Relaxed structures from a DFT study of an adatom of W on free-standing monolayer 2H-MoS2

They can include metastable forms and reference structures, such as a clean host or a free molecule. Learned potentials proposed many of the starting structures, and made any amorphous part.

A slab (Mo36S72W, charge +1, net moment 3 μB), relaxed in r2SCAN+rVV10:
109
Lattice="19.0338 0 0 -9.5169 16.4837 0 0 0 19" pbc="T T F"
S 0.015 1.809 7.431
S 3.17 1.818 7.418
S 6.336 1.833 7.387
S 9.507 1.837 7.368
S 12.683 1.835 7.37
S 15.861 1.836 7.392
S -1.578 4.569 7.385
S 1.593 4.57 7.396
S 4.761 4.578 7.396
S 7.925 4.585 7.387
S 11.093 4.587 7.373
S 14.274 4.585 7.368
S -3.172 7.328 7.374
S 0.007 7.322 7.38
S 3.183 7.324 7.396
S 6.356 7.335 7.418
S 9.505 7.339 7.416
S 12.682 7.336 7.386
S -4.775 10.083 7.404
S -1.588 10.073 7.374
S 1.598 10.071 7.385
S 4.785 10.071 7.431
S -3.184 12.822 7.386
S -0.006 12.819 7.368
S 3.168 12.818 7.392
S 6.324 12.794 7.45
S -4.775 15.572 7.416
S -1.598 15.572 7.373
S 1.58 15.572 7.37
S 4.756 15.57 7.397
S 7.964 10.091 7.492
S 11.08 10.097 7.469
S -6.376 12.829 7.469
S -7.93 15.531 7.492
S 7.943 15.599 7.45
S 9.469 12.848 7.654
Mo 6.349 0.005 8.947
Mo 9.511 0.005 8.924
Mo 12.673 0.009 8.936
Mo 7.929 2.748 8.936
Mo 11.096 2.751 8.924
Mo 14.263 2.761 8.93
Mo -3.172 5.495 8.93
Mo 0.003 5.495 8.942
Mo 9.515 5.489 8.947
Mo 12.688 5.493 8.929
Mo -4.753 8.237 8.942
Mo -1.583 8.24 8.93
Mo 1.587 8.239 8.942
Mo -3.165 10.987 8.942
Mo 0 10.988 8.929
Mo -1.585 13.738 8.929
Mo 1.568 13.74 8.93
Mo 0.025 0.011 9.024
Mo 3.184 0.007 9.003
Mo 15.832 0.029 8.972
Mo 4.763 2.749 8.956
Mo -1.588 2.751 8.958
Mo 1.595 2.756 8.971
Mo 3.174 5.493 8.952
Mo 6.345 5.49 8.956
Mo 4.756 8.23 8.971
Mo 7.93 8.228 9.003
Mo 11.112 8.222 8.973
Mo -6.329 10.98 9.003
Mo 3.168 10.988 8.958
Mo 6.347 10.962 9.024
Mo -4.737 13.738 8.973
Mo 4.718 13.747 8.972
Mo 7.782 13.822 9.018
Mo 9.538 10.944 9.102
Mo -7.881 13.741 9.102
S 6.357 1.835 10.503
S 9.517 1.832 10.484
S 12.674 1.845 10.485
S 0.006 1.879 10.538
S 3.189 1.856 10.533
S 15.83 1.876 10.506
S -1.591 4.592 10.498
S 1.586 4.595 10.512
S 4.76 4.578 10.511
S 7.934 4.567 10.503
S 11.107 4.57 10.489
S 14.272 4.587 10.486
S -3.163 7.32 10.489
S -0.003 7.328 10.494
S 3.158 7.318 10.512
S 6.331 7.299 10.533
S 9.529 7.29 10.53
S 12.712 7.299 10.503
S 4.72 10.045 10.538
S -4.72 10.052 10.518
S -1.576 10.068 10.489
S 1.572 10.071 10.498
S -3.138 12.815 10.503
S -0.009 12.82 10.485
S 3.118 12.826 10.506
S -4.721 15.576 10.53
S -1.576 15.569 10.489
S 1.567 15.575 10.484
S 4.715 15.593 10.512
S 7.919 10.024 10.6
S 11.171 9.983 10.577
S -6.232 12.807 10.577
S 6.21 12.771 10.624
S -7.894 15.603 10.6
S 7.907 15.709 10.624
S 9.956 12.567 10.982
W 8.133 13.619 11.632

A slab (Mo36S72W, charge +2), relaxed in HSE06:
109
Lattice="18.902 0 0 -9.451 16.3696 0 0 0 19" pbc="T T F"
S 6.306 1.828 7.247
S 9.451 1.831 7.241
S 12.596 1.828 7.247
S 0 7.266 7.245
S -1.578 9.998 7.242
S 1.578 9.998 7.242
S -3.146 12.729 7.245
S 0 12.732 7.235
S 3.146 12.729 7.246
S -1.574 15.466 7.237
S 1.574 15.466 7.237
S 0 1.811 7.269
S 3.165 1.805 7.266
S 15.737 1.805 7.266
S -1.581 4.535 7.254
S 1.581 4.535 7.254
S 4.735 4.551 7.254
S 7.883 4.562 7.259
S 11.02 4.562 7.259
S 14.167 4.551 7.254
S -3.16 7.272 7.255
S 3.16 7.272 7.255
S 6.321 7.294 7.281
S 9.451 7.301 7.295
S 12.581 7.294 7.281
S -4.738 9.999 7.274
S 4.738 9.999 7.274
S -6.284 12.688 7.258
S 6.284 12.689 7.258
S -7.869 15.494 7.264
S -4.729 15.472 7.256
S 4.729 15.472 7.256
S 7.869 15.493 7.265
S 7.95 10.061 7.405
S 10.952 10.061 7.405
S 9.451 12.699 7.37
Mo 0 0.013 8.834
Mo 3.171 -0.001 8.828
Mo 6.311 0.007 8.795
Mo 9.451 0.007 8.786
Mo 12.591 0.007 8.796
Mo 15.731 -0.001 8.828
Mo 1.58 2.72 8.811
Mo 4.736 2.733 8.805
Mo 7.88 2.733 8.798
Mo 11.022 2.733 8.798
Mo 14.166 2.733 8.805
Mo 17.322 2.72 8.812
Mo 0 5.448 8.797
Mo 3.154 5.451 8.802
Mo 6.304 5.457 8.811
Mo 9.451 5.46 8.822
Mo 12.598 5.457 8.812
Mo 15.748 5.451 8.802
Mo -4.722 8.181 8.819
Mo -1.574 8.179 8.794
Mo 1.574 8.179 8.794
Mo 4.722 8.181 8.819
Mo -3.142 10.911 8.8
Mo 0 10.912 8.786
Mo 3.142 10.911 8.8
Mo -4.713 13.646 8.798
Mo -1.57 13.645 8.787
Mo 1.57 13.645 8.787
Mo 4.713 13.646 8.798
Mo -7.826 13.69 8.786
Mo 7.826 13.69 8.787
Mo 7.878 8.178 8.862
Mo 11.024 8.178 8.862
Mo -6.277 10.909 8.859
Mo 6.277 10.909 8.859
Mo 9.451 10.989 9.063
S 6.314 1.822 10.349
S 9.451 1.818 10.343
S 12.588 1.822 10.35
S 0 7.27 10.343
S -1.564 10 10.341
S 1.564 10 10.341
S -3.133 12.736 10.344
S 0 12.732 10.335
S 3.133 12.736 10.344
S -1.563 15.462 10.337
S 1.563 15.462 10.337
S 0 1.843 10.369
S 3.172 1.834 10.359
S 15.73 1.834 10.359
S -1.577 4.548 10.351
S 1.577 4.548 10.35
S 4.728 4.548 10.355
S 7.875 4.539 10.359
S 11.027 4.539 10.359
S 14.174 4.548 10.355
S 9.451 7.25 10.404
S -3.138 7.268 10.353
S 3.138 7.268 10.353
S 6.28 7.255 10.379
S 12.622 7.255 10.379
S 7.777 9.949 10.437
S 11.125 9.95 10.437
S -4.681 9.992 10.377
S 4.681 9.992 10.377
S -6.268 12.743 10.364
S 6.268 12.742 10.364
S -4.686 15.46 10.353
S 4.686 15.46 10.353
S -7.887 15.508 10.47
S 7.887 15.508 10.471
W 9.451 13.702 10.765
S 9.451 11.828 11.765

A slab (Mo36S72W, charge +1, net moment 1 μB), relaxed in HSE06:
109
Lattice="18.902 0 0 -9.451 16.3696 0 0 0 19" pbc="T T F"
S 6.142 12.641 7.625
S 12.564 1.814 7.738
S 10.994 4.528 7.723
S 14.179 4.57 7.702
S 9.428 7.245 7.737
S -3.117 7.295 7.728
S 12.623 7.265 7.701
S 6.244 1.786 7.844
S 9.399 1.799 7.776
S 15.742 1.863 7.785
S 1.592 4.533 7.822
S 4.702 4.5 7.828
S 7.833 4.511 7.776
S -1.549 4.57 7.76
S 6.287 7.249 7.788
S 0.034 7.289 7.773
S 3.165 7.268 7.801
S -4.693 10.015 7.76
S -1.546 10.027 7.773
S 1.604 10.021 7.792
S 4.743 9.989 7.794
S 7.917 9.979 7.788
S 11.06 9.972 7.784
S 9.633 12.629 7.793
S 0.002 12.748 7.801
S -3.154 12.754 7.822
S 3.147 12.755 7.795
S -1.627 15.463 7.828
S 1.546 15.461 7.789
S 4.726 15.508 7.79
S 7.878 15.667 7.793
S 3.117 1.733 7.91
S 0.008 1.825 7.872
S -6.291 12.736 7.872
S -4.816 15.474 7.91
S -7.974 15.404 8.059
Mo 7.873 13.637 8.889
Mo 12.596 5.453 9.249
Mo 9.427 0.001 9.345
Mo 12.578 0.02 9.32
Mo 7.85 2.713 9.348
Mo 10.998 2.726 9.29
Mo 14.132 2.782 9.269
Mo 6.29 5.435 9.345
Mo 9.435 5.432 9.289
Mo -3.151 5.481 9.275
Mo 0.004 5.482 9.333
Mo 11.05 8.119 9.268
Mo -4.704 8.172 9.275
Mo -1.555 8.196 9.305
Mo 1.595 8.199 9.338
Mo 4.737 8.181 9.346
Mo 7.881 8.154 9.319
Mo -3.126 10.904 9.333
Mo 0.022 10.923 9.338
Mo 3.18 10.93 9.339
Mo 6.353 10.9 9.309
Mo 1.578 13.653 9.347
Mo 4.741 13.693 9.311
Mo 15.704 0.093 9.388
Mo 1.57 2.747 9.412
Mo 4.7 2.706 9.414
Mo -1.591 2.799 9.351
Mo 3.154 5.462 9.366
Mo 9.508 10.825 9.387
Mo -6.248 10.863 9.351
Mo -4.712 13.627 9.412
Mo -1.568 13.642 9.367
Mo -3.182 16.358 9.414
Mo 18.785 0.122 9.547
Mo 11.073 13.479 9.546
Mo -6.362 16.334 9.515
S 6.527 12.861 10.74
S 12.575 1.856 10.84
S 11.028 4.548 10.82
S 14.153 4.588 10.813
S 9.47 7.234 10.839
S 12.625 7.234 10.813
S -3.144 7.279 10.833
S 6.304 1.821 10.943
S 9.45 1.828 10.877
S 15.645 1.975 10.86
S 7.884 4.542 10.876
S -1.605 4.622 10.872
S 1.567 4.601 10.918
S 4.725 4.557 10.922
S 0.004 7.302 10.874
S 3.16 7.295 10.9
S 6.312 7.259 10.885
S 11.108 9.833 10.859
S -4.676 9.94 10.872
S -1.55 9.994 10.874
S 1.603 10.019 10.886
S 4.77 10.024 10.873
S 7.883 9.951 10.88
S -3.108 12.698 10.918
S 0.022 12.73 10.901
S 3.191 12.76 10.874
S -1.567 15.454 10.923
S 1.567 15.478 10.886
S 4.685 15.493 10.882
S 3.126 1.832 10.995
S -0.026 1.99 10.98
S -6.166 12.623 10.979
W 8.639 14.083 11.038
S -4.726 15.432 10.995
S -8.047 15.362 11.131
S 9.93 12.235 11.374
S 7.686 16.124 11.375

A slab (Mo36S72W, charge +1, net moment 1 μB), relaxed in HSE06:
109
Lattice="18.902 0 0 -9.451 16.3696 0 0 0 19" pbc="T T F"
S -0.014 1.866 6.91
S 1.579 4.555 6.947
S 4.711 9.981 6.946
S 6.243 12.704 6.909
S 3.168 1.8 6.963
S 6.317 1.805 6.978
S 9.467 1.804 6.987
S 12.618 1.798 6.994
S 15.757 1.751 6.998
S -1.59 4.545 6.964
S 4.736 4.534 6.96
S 7.891 4.527 6.974
S 11.038 4.524 6.987
S 14.179 4.516 6.987
S -3.164 7.268 6.977
S -0.012 7.274 6.958
S 3.147 7.267 6.952
S 6.308 7.256 6.959
S 9.462 7.252 6.978
S 12.6 7.255 6.988
S -4.742 9.997 6.989
S -1.592 10.003 6.974
S 1.561 9.999 6.958
S 7.892 9.981 6.962
S 11.01 9.986 6.993
S -6.307 12.725 6.995
S -3.162 12.733 6.989
S -0.009 12.732 6.977
S 3.136 12.73 6.964
S 9.483 12.694 6.955
S -7.837 15.436 6.956
S 7.894 15.439 6.957
S -4.728 15.467 6.994
S -1.568 15.456 6.988
S 1.594 15.458 6.987
S 4.777 15.474 6.998
Mo 0.043 0.032 8.436
Mo 7.861 13.571 8.435
Mo 3.143 0.011 8.535
Mo -1.57 2.718 8.508
Mo 1.582 2.731 8.485
Mo 4.734 2.722 8.516
Mo 7.886 2.716 8.53
Mo 11.04 2.71 8.54
Mo 14.193 2.697 8.541
Mo 6.307 5.442 8.512
Mo 9.458 5.438 8.529
Mo 12.607 5.435 8.536
Mo 15.75 5.446 8.525
Mo -0.001 5.453 8.502
Mo 3.153 5.45 8.501
Mo -1.582 8.179 8.517
Mo 1.571 8.177 8.503
Mo 4.723 8.169 8.5
Mo 7.876 8.164 8.515
Mo 11.024 8.165 8.537
Mo 14.169 8.174 8.533
Mo -3.162 10.909 8.531
Mo -0.008 10.906 8.517
Mo 3.144 10.9 8.502
Mo 6.293 10.89 8.485
Mo 9.429 10.897 8.534
Mo 12.586 10.907 8.541
Mo -4.737 13.642 8.542
Mo -1.579 13.637 8.533
Mo 1.574 13.632 8.525
Mo 4.727 13.626 8.508
Mo 11.021 13.634 8.537
Mo -3.144 16.366 8.537
Mo 0.013 16.359 8.536
Mo 3.176 16.355 8.541
Mo 6.379 16.314 8.563
S 0.004 1.823 10.029
S 1.577 4.541 10.045
S 3.148 7.266 10.049
S 4.722 9.989 10.044
S 6.29 12.71 10.028
S 3.148 1.843 10.059
S 6.305 1.819 10.077
S 9.459 1.806 10.085
S 12.617 1.799 10.093
S 15.794 1.784 10.076
S -1.568 4.54 10.058
S 4.726 4.545 10.056
S 7.876 4.536 10.073
S 11.032 4.53 10.084
S 14.19 4.526 10.082
S -3.149 7.266 10.073
S 0.001 7.267 10.055
S 6.293 7.26 10.056
S 9.444 7.255 10.077
S 12.603 7.255 10.083
S -4.733 9.994 10.082
S -1.578 9.995 10.069
S 1.574 9.991 10.055
S 7.845 9.977 10.058
S 11.01 9.984 10.081
S -6.305 12.723 10.088
S -3.155 12.727 10.083
S 0 12.719 10.073
S 3.151 12.713 10.057
S 1.591 15.443 10.082
S 4.768 15.425 10.076
S -4.726 15.468 10.082
S -1.566 15.453 10.084
S 9.446 12.755 10.151
S -7.908 15.436 10.152
W 8.627 15.015 10.461
S 7.461 15.688 12.091

A slab (Mo36S72W, charge +1, net moment 5 μB), relaxed in HSE06:
109
Lattice="18.902 0 0 -9.451 16.3696 0 0 0 19" pbc="T T F"
S 9.451 1.821 7.237
S 7.876 4.547 7.237
S 11.026 4.547 7.237
S -3.151 7.271 7.239
S 0 7.264 7.245
S 3.151 7.271 7.239
S 6.303 7.274 7.237
S 9.451 7.276 7.237
S 12.599 7.274 7.237
S -4.729 10.005 7.24
S -1.577 10.002 7.234
S 1.577 10.002 7.234
S 4.73 10.005 7.239
S -3.16 12.737 7.245
S 0 12.734 7.234
S 3.16 12.737 7.245
S -1.578 15.463 7.239
S 1.578 15.463 7.239
S 0 1.795 7.346
S 3.147 1.817 7.285
S 6.296 1.821 7.251
S 12.606 1.821 7.251
S 15.755 1.817 7.285
S -1.577 4.532 7.269
S 1.577 4.532 7.269
S 4.725 4.542 7.251
S 14.177 4.542 7.251
S 7.88 10.007 7.251
S 11.022 10.007 7.251
S -6.314 12.738 7.269
S 6.315 12.738 7.269
S 9.451 12.735 7.285
S -7.896 15.472 7.346
S -4.738 15.469 7.269
S 4.738 15.469 7.269
S 7.896 15.472 7.345
Mo 3.173 0.014 8.847
Mo 6.31 0.002 8.8
Mo 9.451 0.001 8.785
Mo 12.592 0.002 8.8
Mo 15.729 0.014 8.847
Mo 1.598 2.741 8.847
Mo 4.735 2.734 8.815
Mo 7.879 2.731 8.789
Mo 11.023 2.731 8.789
Mo 14.167 2.734 8.814
Mo 17.304 2.741 8.847
Mo 0 5.457 8.81
Mo 3.156 5.463 8.8
Mo 6.305 5.458 8.789
Mo 9.451 5.456 8.784
Mo 12.598 5.458 8.789
Mo 15.746 5.463 8.8
Mo -4.727 8.184 8.785
Mo -1.576 8.185 8.786
Mo 1.576 8.185 8.786
Mo 4.727 8.184 8.785
Mo 7.876 8.181 8.789
Mo 11.026 8.181 8.789
Mo -6.298 10.904 8.8
Mo -3.15 10.912 8.786
Mo 0 10.913 8.78
Mo 3.15 10.912 8.786
Mo 6.298 10.904 8.8
Mo 9.451 10.902 8.815
Mo -4.725 13.641 8.81
Mo -1.574 13.642 8.786
Mo 1.574 13.642 8.786
Mo 4.725 13.641 8.809
Mo 7.877 13.615 8.847
Mo 11.026 13.615 8.847
Mo 0 0 8.902
S 6.321 1.822 10.349
S 9.451 1.819 10.335
S 12.581 1.822 10.348
S 7.881 4.55 10.335
S 11.021 4.55 10.335
S 4.739 4.563 10.349
S 14.163 4.563 10.349
S -3.153 7.287 10.338
S 0 7.289 10.34
S 3.154 7.287 10.338
S 6.301 7.275 10.336
S 9.451 7.27 10.336
S 12.601 7.275 10.336
S -4.717 9.995 10.338
S -1.572 10.005 10.331
S 1.573 10.005 10.331
S 4.717 9.995 10.338
S 7.869 9.984 10.349
S 11.033 9.984 10.349
S -3.139 12.725 10.341
S 0 12.729 10.331
S 3.139 12.725 10.34
S -1.563 15.457 10.338
S 1.563 15.457 10.338
S 3.183 1.838 10.385
S 15.719 1.838 10.385
S -1.591 4.585 10.365
S 1.591 4.585 10.365
S -6.275 12.699 10.366
S 6.275 12.699 10.365
S 9.451 12.694 10.385
S -4.684 15.455 10.365
S 4.684 15.455 10.365
S 0 1.944 10.471
S -7.767 15.398 10.471
S 7.767 15.397 10.471
W -0.001 0 11.766

A slab (Mo36S72W, charge +1, net moment 3 μB), relaxed in HSE06:
109
Lattice="18.902 0 0 -9.451 16.3696 0 0 0 19" pbc="T T F"
S 9.438 1.824 7.334
S 12.594 1.824 7.334
S 7.866 4.55 7.345
S 11.015 4.554 7.33
S 14.169 4.551 7.334
S -3.155 7.282 7.33
S 0.003 7.267 7.345
S 9.443 7.283 7.345
S 12.59 7.284 7.334
S -4.736 10.015 7.345
S -1.579 10.007 7.334
S 1.578 10.002 7.338
S -0.005 12.734 7.334
S 3.159 12.733 7.345
S -1.59 15.463 7.344
S 1.567 15.461 7.33
S 0.006 1.837 7.415
S 3.15 1.79 7.436
S 6.283 1.824 7.37
S 15.748 1.821 7.363
S -1.579 4.549 7.356
S 1.585 4.527 7.385
S 4.72 4.537 7.373
S 3.153 7.27 7.352
S 6.299 7.276 7.353
S 4.732 10.004 7.352
S 7.882 10.013 7.373
S 11.013 10.017 7.371
S -3.17 12.743 7.36
S 6.322 12.733 7.385
S 9.476 12.747 7.437
S -6.328 12.757 7.417
S 7.863 15.445 7.415
S -4.761 15.471 7.417
S 4.722 15.462 7.356
S -7.921 15.486 7.566
Mo 6.314 0.003 8.919
Mo 9.448 0.003 8.881
Mo 12.582 0.005 8.885
Mo 15.712 0.014 8.93
Mo 4.733 2.736 8.946
Mo 7.876 2.734 8.897
Mo 11.017 2.734 8.878
Mo 14.159 2.738 8.893
Mo 17.296 2.755 8.93
Mo -0.004 5.461 8.909
Mo 3.154 5.466 8.918
Mo 6.301 5.46 8.904
Mo 9.446 5.459 8.887
Mo 12.592 5.461 8.879
Mo 15.738 5.471 8.885
Mo -1.578 8.187 8.882
Mo 1.574 8.187 8.892
Mo 4.724 8.186 8.9
Mo 7.873 8.182 8.904
Mo 11.022 8.182 8.897
Mo 14.173 8.186 8.882
Mo -3.149 10.911 8.892
Mo -0.001 10.913 8.882
Mo 3.148 10.913 8.892
Mo 6.294 10.905 8.918
Mo 9.448 10.902 8.947
Mo 12.605 10.9 8.919
Mo -4.719 13.637 8.946
Mo -1.573 13.641 8.892
Mo 1.572 13.643 8.882
Mo 4.719 13.643 8.909
Mo 3.184 0.008 9.034
Mo 18.793 0.063 8.974
Mo 1.601 2.738 8.965
Mo 7.88 13.614 8.966
Mo 11.036 13.609 9.034
S 9.455 1.821 10.432
S 12.578 1.827 10.432
S 11.022 4.549 10.429
S 7.883 4.552 10.444
S 14.158 4.563 10.432
S -3.157 7.287 10.431
S -0.007 7.29 10.441
S 9.451 7.267 10.444
S 12.602 7.271 10.433
S -4.71 9.984 10.445
S -1.571 10.002 10.432
S 1.569 10.007 10.436
S 0.004 12.729 10.432
S 3.134 12.73 10.441
S -1.55 15.456 10.445
S 1.562 15.46 10.431
S 6.331 1.827 10.468
S 15.707 1.845 10.461
S -0.025 1.942 10.547
S 3.182 1.855 10.53
S -1.606 4.592 10.453
S 1.58 4.591 10.477
S 4.738 4.572 10.471
S 3.147 7.292 10.452
S 6.298 7.277 10.451
S 4.709 9.998 10.452
S 7.86 9.98 10.471
S 11.034 9.974 10.468
S -6.247 12.658 10.509
S -3.123 12.716 10.457
S 6.265 12.706 10.477
S 9.436 12.687 10.531
S 7.755 15.42 10.547
S -4.634 15.451 10.509
S 4.671 15.464 10.453
S -7.486 15.235 10.884
W -9.283 16.272 11.67

A slab (Mo36S72W), relaxed in HSE06:
109
Lattice="18.902 0 0 -9.451 16.3696 0 0 0 19" pbc="T T F"
S 6.101 12.616 7.623
S 14.18 4.575 7.741
S 12.627 7.264 7.742
S 9.393 1.798 7.818
S 12.562 1.818 7.775
S 15.744 1.879 7.823
S 7.829 4.508 7.819
S 10.993 4.528 7.764
S -1.547 4.58 7.802
S 6.284 7.243 7.825
S 9.431 7.242 7.777
S -3.112 7.297 7.768
S 0.035 7.292 7.814
S 3.162 7.266 7.839
S -4.684 10.011 7.803
S -1.544 10.026 7.814
S 1.6 10.018 7.826
S 4.734 9.978 7.819
S 7.923 9.973 7.816
S 11.075 9.967 7.825
S 9.653 12.621 7.84
S -0.003 12.747 7.839
S 3.132 12.752 7.819
S 1.539 15.461 7.823
S 4.723 15.516 7.815
S 7.883 15.69 7.84
S 0.01 1.841 7.922
S 6.236 1.781 7.893
S 1.592 4.537 7.87
S 4.697 4.495 7.874
S -6.276 12.729 7.922
S -3.151 12.751 7.87
S -1.635 15.461 7.873
S 3.105 1.728 7.967
S -4.827 15.466 7.967
S -8.007 15.384 8.144
Mo 7.839 13.619 8.858
Mo 12.574 0.018 9.35
Mo 10.995 2.726 9.329
Mo 14.131 2.788 9.307
Mo 9.434 5.431 9.33
Mo -3.15 5.488 9.316
Mo 12.596 5.453 9.289
Mo 11.055 8.115 9.308
Mo -4.698 8.169 9.316
Mo -1.552 8.198 9.347
Mo 6.346 10.898 9.322
Mo 4.735 13.688 9.321
Mo 9.424 0 9.385
Mo 15.692 0.108 9.418
Mo 7.846 2.711 9.392
Mo -1.591 2.819 9.398
Mo 6.287 5.433 9.386
Mo 0.005 5.491 9.378
Mo 3.154 5.467 9.41
Mo 1.596 8.201 9.377
Mo 4.734 8.179 9.38
Mo 7.878 8.152 9.351
Mo 9.515 10.806 9.419
Mo -6.23 10.854 9.399
Mo -3.118 10.9 9.378
Mo 0.025 10.923 9.376
Mo 3.177 10.929 9.366
Mo -1.564 13.639 9.41
Mo 1.574 13.652 9.379
Mo 4.694 2.703 9.462
Mo 1.567 2.762 9.466
Mo -4.701 13.618 9.467
Mo -3.188 16.355 9.462
Mo 18.77 0.178 9.629
Mo 11.114 13.438 9.63
Mo -6.374 16.327 9.568
S 6.549 12.876 10.729
S 9.45 1.826 10.916
S 12.575 1.851 10.874
S 15.641 1.979 10.899
S 7.882 4.542 10.917
S 11.027 4.547 10.859
S -1.608 4.638 10.917
S 14.152 4.59 10.852
S 9.466 7.236 10.875
S 12.627 7.232 10.853
S -3.141 7.281 10.875
S 0.007 7.309 10.917
S 3.162 7.302 10.941
S 6.311 7.262 10.92
S 11.11 9.828 10.9
S -4.663 9.93 10.917
S -1.542 9.993 10.917
S 1.608 10.023 10.922
S 4.775 10.031 10.897
S 7.878 9.956 10.907
S 0.029 12.728 10.94
S 3.199 12.761 10.897
S 1.569 15.476 10.919
S 4.686 15.486 10.906
S 3.119 1.83 11.046
S 6.301 1.819 10.988
S -0.033 2.037 11.05
S 1.569 4.617 10.966
S 4.723 4.558 10.966
S -3.093 12.692 10.967
W 8.678 14.104 10.963
S -4.731 15.428 11.046
S -1.566 15.453 10.966
S -6.129 12.594 11.05
S -8.054 15.357 11.174
S 9.929 12.236 11.377
S 7.685 16.121 11.376

A slab (Mo36S72W, net moment 2 μB), relaxed in HSE06:
109
Lattice="18.902 0 0 -9.451 16.3696 0 0 0 19" pbc="T T F"
S 6.124 12.63 7.609
S 12.57 1.813 7.734
S 10.998 4.531 7.72
S 14.181 4.569 7.7
S -3.117 7.294 7.724
S 9.43 7.251 7.734
S 12.623 7.268 7.7
S 0.007 1.843 7.843
S 6.248 1.788 7.828
S 9.404 1.8 7.767
S 15.746 1.856 7.783
S 1.589 4.541 7.808
S 4.702 4.506 7.814
S 7.836 4.515 7.767
S -1.551 4.573 7.753
S 0.031 7.29 7.765
S 3.162 7.269 7.79
S 6.288 7.254 7.779
S -4.691 10.011 7.753
S -1.546 10.023 7.765
S 1.599 10.017 7.781
S 4.735 9.984 7.782
S 7.921 9.99 7.785
S 11.056 9.98 7.783
S 9.609 12.643 7.784
S -6.276 12.725 7.844
S -3.148 12.747 7.808
S 0 12.745 7.79
S 3.138 12.75 7.781
S -1.622 15.461 7.814
S 1.551 15.46 7.779
S 4.737 15.506 7.785
S 7.878 15.642 7.784
S 3.115 1.745 7.885
S -4.807 15.466 7.885
S -7.972 15.405 8.011
Mo 7.838 13.62 8.908
Mo 12.597 5.454 9.247
Mo 9.43 0 9.333
Mo 12.582 0.016 9.311
Mo 7.851 2.714 9.335
Mo 11.001 2.726 9.283
Mo -1.589 2.801 9.342
Mo 14.137 2.779 9.266
Mo 6.29 5.438 9.333
Mo 9.437 5.436 9.283
Mo -3.15 5.482 9.271
Mo 0.004 5.485 9.324
Mo 11.05 8.125 9.266
Mo -4.703 8.173 9.271
Mo -1.556 8.196 9.299
Mo 1.592 8.198 9.328
Mo 4.733 8.179 9.335
Mo 7.88 8.16 9.312
Mo -6.245 10.864 9.342
Mo -3.123 10.902 9.324
Mo 0.02 10.921 9.328
Mo 3.173 10.926 9.327
Mo 6.34 10.9 9.294
Mo 1.574 13.651 9.335
Mo 4.734 13.682 9.294
Mo 15.717 0.089 9.387
Mo 4.699 2.707 9.393
Mo 1.566 2.755 9.393
Mo 3.152 5.464 9.353
Mo 9.511 10.838 9.387
Mo -4.707 13.62 9.393
Mo -1.567 13.639 9.353
Mo -3.181 16.357 9.393
Mo 18.808 0.137 9.494
Mo 11.097 13.491 9.494
Mo -6.362 16.334 9.477
S 6.481 12.836 10.749
S 12.579 1.851 10.833
S 11.028 4.548 10.814
S 14.155 4.586 10.809
S 9.468 7.24 10.833
S 12.624 7.238 10.809
S -3.143 7.279 10.829
S 6.3 1.818 10.922
S 9.45 1.827 10.865
S 15.655 1.969 10.854
S 7.882 4.542 10.865
S -1.602 4.621 10.864
S 1.567 4.6 10.905
S 4.723 4.554 10.906
S 0.004 7.301 10.867
S 3.158 7.293 10.89
S 6.311 7.262 10.874
S 11.108 9.845 10.854
S -4.675 9.944 10.864
S -1.55 9.994 10.867
S 1.6 10.018 10.877
S 4.764 10.021 10.861
S 7.879 9.962 10.871
S -3.108 12.699 10.905
S 0.019 12.729 10.89
S 3.184 12.757 10.861
S -1.57 15.455 10.906
S 1.569 15.476 10.874
S 4.691 15.484 10.871
S 3.123 1.827 10.968
S -0.025 1.981 10.966
S -6.173 12.629 10.966
S -4.732 15.432 10.968
W 8.602 14.061 11.053
S -8.034 15.369 11.06
S 9.923 12.253 11.391
S 7.697 16.108 11.391
